Relaxed structures from a DFT study of MoOBr3 adsorbed on Mo/Si-terminated tetragonal MoSi2(110)

They can include metastable forms and reference structures, such as a clean host or a free molecule. Learned potentials proposed many of the starting structures, and made any amorphous part.

A slab (Br3Mo29OSi56), relaxed in rev-vdW-DF2 with the first 42 atoms held:
89
Lattice="12.0174 0 0 -6.0044 10.4182 0 0 0 22.5" pbc="T T F"
Si 10.746 0.245 6
Mo 8.155 0.744 6
Si 5.564 1.243 6
Si 3.021 1.733 6
Mo 0.43 2.232 6
Si 9.857 2.732 6
Si 7.314 3.222 6
Mo 4.723 3.721 6
Si 2.132 4.22 6
Si -0.411 4.71 6
Mo -3.002 5.209 6
Si 6.424 5.708 6
Si 3.881 6.198 6
Mo 1.29 6.697 6
Si -1.301 7.197 6
Si -3.844 7.686 6
Mo 5.583 8.186 6
Si 2.992 8.685 6
Si 0.449 9.175 6
Mo -2.142 9.674 6
Si -4.733 10.173 6
Mo 0 0 8.274
Si 9.426 0.499 8.274
Si 6.884 0.989 8.274
Mo 4.293 1.488 8.274
Si 1.702 1.988 8.274
Si -0.841 2.477 8.274
Mo 8.585 2.977 8.274
Si 5.994 3.476 8.274
Si 3.451 3.966 8.274
Mo 0.86 4.465 8.274
Si -1.731 4.964 8.274
Si 7.744 5.454 8.274
Mo 5.153 5.953 8.274
Si 2.562 6.452 8.274
Si 0.019 6.942 8.274
Mo -2.572 7.441 8.274
Si 6.854 7.941 8.274
Si 4.312 8.431 8.274
Mo 1.721 8.93 8.274
Si -0.871 9.429 8.274
Si -3.413 9.919 8.274
Mo 8.155 0.737 10.526
Mo 0.427 2.224 10.522
Mo 4.721 3.718 10.518
Mo -2.998 5.22 10.519
Mo 1.294 6.707 10.52
Mo 5.582 8.194 10.524
Si 0.468 9.172 10.542
Mo -2.142 9.671 10.546
Si -4.753 10.175 10.543
Si 10.73 0.249 10.583
Si 5.567 1.257 10.579
Si 3.024 1.748 10.577
Si 9.859 2.731 10.567
Si 7.314 3.224 10.56
Si 2.134 4.226 10.561
Si -0.416 4.705 10.565
Si 6.428 5.707 10.564
Si 3.879 6.2 10.568
Si -1.303 7.187 10.569
Si -3.845 7.677 10.573
Si 3.007 8.68 10.584
Mo 8.589 2.988 12.706
Mo 0.858 4.468 12.704
Mo 5.153 5.943 12.707
Mo 1.678 8.935 12.746
Si -0.815 9.478 12.739
Si -3.448 9.983 12.737
Mo -5.964 10.41 12.748
Si 6.938 1.025 12.816
Mo 4.292 1.486 12.817
Si 1.673 2.037 12.806
Si -0.816 2.466 12.844
Si 5.979 3.517 12.809
Si 3.47 4 12.814
Si -1.761 4.957 12.831
Si 7.785 5.434 12.831
Si 0.056 6.896 12.788
Si 6.791 7.907 12.799
Si 9.4 0.502 12.866
Si 2.539 6.463 12.855
Mo -2.567 7.47 12.858
Si 4.332 8.426 12.873
Mo -2.173 9.519 14.849
O -2.526 7.732 14.899
Br 0.383 9.087 15.359
Br -4.7 10.094 15.357
Br 4.327 1.615 15.49

A slab (Br3Mo29OSi56), relaxed in rev-vdW-DF2 with the first 42 atoms held:
89
Lattice="12.0174 0 0 -6.0044 10.4182 0 0 0 22.5" pbc="T T F"
Si 10.746 0.245 6
Mo 8.155 0.744 6
Si 5.564 1.243 6
Si 3.021 1.733 6
Mo 0.43 2.232 6
Si 9.857 2.732 6
Si 7.314 3.222 6
Mo 4.723 3.721 6
Si 2.132 4.22 6
Si -0.411 4.71 6
Mo -3.002 5.209 6
Si 6.424 5.708 6
Si 3.881 6.198 6
Mo 1.29 6.697 6
Si -1.301 7.197 6
Si -3.844 7.686 6
Mo 5.583 8.186 6
Si 2.992 8.685 6
Si 0.449 9.175 6
Mo -2.142 9.674 6
Si -4.733 10.173 6
Mo 0 0 8.274
Si 9.426 0.499 8.274
Si 6.884 0.989 8.274
Mo 4.293 1.488 8.274
Si 1.702 1.988 8.274
Si -0.841 2.477 8.274
Mo 8.585 2.977 8.274
Si 5.994 3.476 8.274
Si 3.451 3.966 8.274
Mo 0.86 4.465 8.274
Si -1.731 4.964 8.274
Si 7.744 5.454 8.274
Mo 5.153 5.953 8.274
Si 2.562 6.452 8.274
Si 0.019 6.942 8.274
Mo -2.572 7.441 8.274
Si 6.854 7.941 8.274
Si 4.312 8.431 8.274
Mo 1.721 8.93 8.274
Si -0.871 9.429 8.274
Si -3.413 9.919 8.274
Mo 8.156 0.746 10.509
Mo 0.421 2.244 10.514
Mo 4.708 3.729 10.518
Mo -2.98 5.211 10.54
Si 6.381 5.725 10.491
Mo 1.298 6.705 10.512
Mo -2.139 9.671 10.519
Si 10.747 0.249 10.564
Si 5.555 1.235 10.554
Si 3.006 1.735 10.553
Si 9.869 2.728 10.581
Si 7.301 3.182 10.553
Si 2.123 4.22 10.563
Si -0.407 4.725 10.56
Si 3.871 6.197 10.602
Si -1.295 7.203 10.582
Mo 5.588 8.167 10.56
Si 3.006 8.685 10.559
Si 0.445 9.18 10.564
Si -4.739 10.178 10.56
Si -3.84 7.695 10.653
Si 7.578 5.263 12.501
Mo -0.004 0.017 12.718
Mo 4.261 1.47 12.695
Mo 0.841 4.497 12.712
Mo 1.743 8.945 12.693
Si 9.406 0.503 12.811
Si 6.881 0.948 12.803
Si 1.671 2.012 12.819
Mo 8.541 2.935 12.753
Si 5.908 3.365 12.823
Si 3.434 3.953 12.813
Mo 5.167 5.87 12.837
Si 2.539 6.462 12.831
Si 0.078 6.981 12.797
Si -0.87 9.465 12.833
Si -3.43 9.964 12.79
Si -0.825 2.461 12.854
Mo -2.549 7.51 12.863
Si 4.311 8.458 12.851
Si -1.69 4.846 12.957
Si 6.827 8.025 13.002
O -2.272 5.876 14.199
Mo 7.699 6.215 14.605
Br 7.927 3.643 15.389
Br -3.146 8.347 15.445
Br 5.238 6.203 15.492

A slab (Br3Mo29OSi56), relaxed in rev-vdW-DF2 with the first 42 atoms held:
89
Lattice="12.0174 0 0 -6.0044 10.4182 0 0 0 22.5" pbc="T T F"
Si 10.746 0.245 6
Mo 8.155 0.744 6
Si 5.564 1.243 6
Si 3.021 1.733 6
Mo 0.43 2.232 6
Si 9.857 2.732 6
Si 7.314 3.222 6
Mo 4.723 3.721 6
Si 2.132 4.22 6
Si -0.411 4.71 6
Mo -3.002 5.209 6
Si 6.424 5.708 6
Si 3.881 6.198 6
Mo 1.29 6.697 6
Si -1.301 7.197 6
Si -3.844 7.686 6
Mo 5.583 8.186 6
Si 2.992 8.685 6
Si 0.449 9.175 6
Mo -2.142 9.674 6
Si -4.733 10.173 6
Mo 0 0 8.274
Si 9.426 0.499 8.274
Si 6.884 0.989 8.274
Mo 4.293 1.488 8.274
Si 1.702 1.988 8.274
Si -0.841 2.477 8.274
Mo 8.585 2.977 8.274
Si 5.994 3.476 8.274
Si 3.451 3.966 8.274
Mo 0.86 4.465 8.274
Si -1.731 4.964 8.274
Si 7.744 5.454 8.274
Mo 5.153 5.953 8.274
Si 2.562 6.452 8.274
Si 0.019 6.942 8.274
Mo -2.572 7.441 8.274
Si 6.854 7.941 8.274
Si 4.312 8.431 8.274
Mo 1.721 8.93 8.274
Si -0.871 9.429 8.274
Si -3.413 9.919 8.274
Mo 8.152 0.742 10.525
Mo 0.431 2.255 10.527
Mo 4.728 3.735 10.529
Mo 9.014 5.208 10.518
Si 3.895 6.193 10.538
Mo 1.288 6.679 10.539
Mo 5.579 8.165 10.529
Mo -2.138 9.677 10.528
Si 10.748 0.247 10.562
Si 5.574 1.237 10.574
Si 3.025 1.72 10.569
Si 9.862 2.725 10.567
Si 7.321 3.219 10.56
Si 2.12 4.222 10.552
Si -0.419 4.715 10.58
Si 6.429 5.702 10.582
Si -1.308 7.199 10.555
Si -3.849 7.689 10.563
Si 2.99 8.701 10.57
Si 0.442 9.181 10.579
Si -4.735 10.171 10.562
Mo 4.285 1.511 12.75
Mo 8.598 2.981 12.71
Si 3.446 3.903 12.719
Si 2.655 6.56 12.711
Mo -2.58 7.433 12.708
Mo -6.003 10.417 12.708
Si 9.4 0.508 12.831
Si 6.91 0.995 12.847
Si 1.669 1.926 12.804
Si -0.812 2.469 12.84
Si 6.039 3.47 12.805
Si -1.758 4.951 12.824
Si 7.785 5.455 12.827
Mo 5.14 5.947 12.82
Si -0.045 6.963 12.786
Si 6.841 7.959 12.822
Si 4.357 8.484 12.822
Mo 1.725 8.919 12.752
Si -3.382 9.908 12.843
Mo 0.888 4.461 12.853
Si -0.897 9.433 12.855
Mo 2.86 5.17 14.802
O 1.132 4.609 14.887
Br 3.729 2.718 15.329
Br 2.061 7.647 15.308
Br 5.267 5.979 15.486

A slab (Br3Mo29OSi56), relaxed in rev-vdW-DF2 with the first 42 atoms held:
89
Lattice="12.0174 0 0 -6.0044 10.4182 0 0 0 22.5" pbc="T T F"
Si 10.746 0.245 6
Mo 8.155 0.744 6
Si 5.564 1.243 6
Si 3.021 1.733 6
Mo 0.43 2.232 6
Si 9.857 2.732 6
Si 7.314 3.222 6
Mo 4.723 3.721 6
Si 2.132 4.22 6
Si -0.411 4.71 6
Mo -3.002 5.209 6
Si 6.424 5.708 6
Si 3.881 6.198 6
Mo 1.29 6.697 6
Si -1.301 7.197 6
Si -3.844 7.686 6
Mo 5.583 8.186 6
Si 2.992 8.685 6
Si 0.449 9.175 6
Mo -2.142 9.674 6
Si -4.733 10.173 6
Mo 0 0 8.274
Si 9.426 0.499 8.274
Si 6.884 0.989 8.274
Mo 4.293 1.488 8.274
Si 1.702 1.988 8.274
Si -0.841 2.477 8.274
Mo 8.585 2.977 8.274
Si 5.994 3.476 8.274
Si 3.451 3.966 8.274
Mo 0.86 4.465 8.274
Si -1.731 4.964 8.274
Si 7.744 5.454 8.274
Mo 5.153 5.953 8.274
Si 2.562 6.452 8.274
Si 0.019 6.942 8.274
Mo -2.572 7.441 8.274
Si 6.854 7.941 8.274
Si 4.312 8.431 8.274
Mo 1.721 8.93 8.274
Si -0.871 9.429 8.274
Si -3.413 9.919 8.274
Mo 8.157 0.746 10.515
Mo 0.428 2.243 10.52
Si 7.328 3.221 10.547
Mo 9.013 5.21 10.515
Mo 1.285 6.688 10.519
Mo 5.583 8.177 10.516
Mo -2.136 9.681 10.519
Si 10.745 0.244 10.561
Si 5.568 1.239 10.592
Si 3.024 1.73 10.583
Si 9.868 2.728 10.572
Mo 4.73 3.719 10.558
Si 2.117 4.222 10.559
Si -0.43 4.715 10.573
Si 6.428 5.71 10.594
Si 3.886 6.2 10.58
Si -1.298 7.198 10.568
Si -3.845 7.685 10.562
Si 2.995 8.686 10.557
Si 0.448 9.175 10.565
Si -4.731 10.171 10.554
Mo 8.598 2.976 12.707
Mo -2.567 7.461 12.711
Mo 1.728 8.927 12.706
Mo 6.016 10.396 12.7
Si 9.41 0.505 12.829
Si 6.937 0.97 12.831
Mo 4.281 1.509 12.826
Si 1.642 1.963 12.801
Si 6.069 3.465 12.799
Si 3.402 3.972 12.775
Mo 0.884 4.459 12.759
Si -1.749 4.974 12.838
Si 7.813 5.458 12.845
Mo 5.131 5.938 12.825
Si 2.521 6.487 12.795
Si 0.049 6.944 12.842
Si 6.832 7.954 12.815
Si 4.333 8.46 12.789
Si -0.888 9.414 12.819
Si -3.398 9.879 12.791
Si -0.804 2.458 12.855
Mo 4.918 3.687 14.964
Br 1.985 4.26 15.319
Br 4.068 1.319 15.449
Br 5.013 6.201 15.449
O 6.503 3.376 15.53
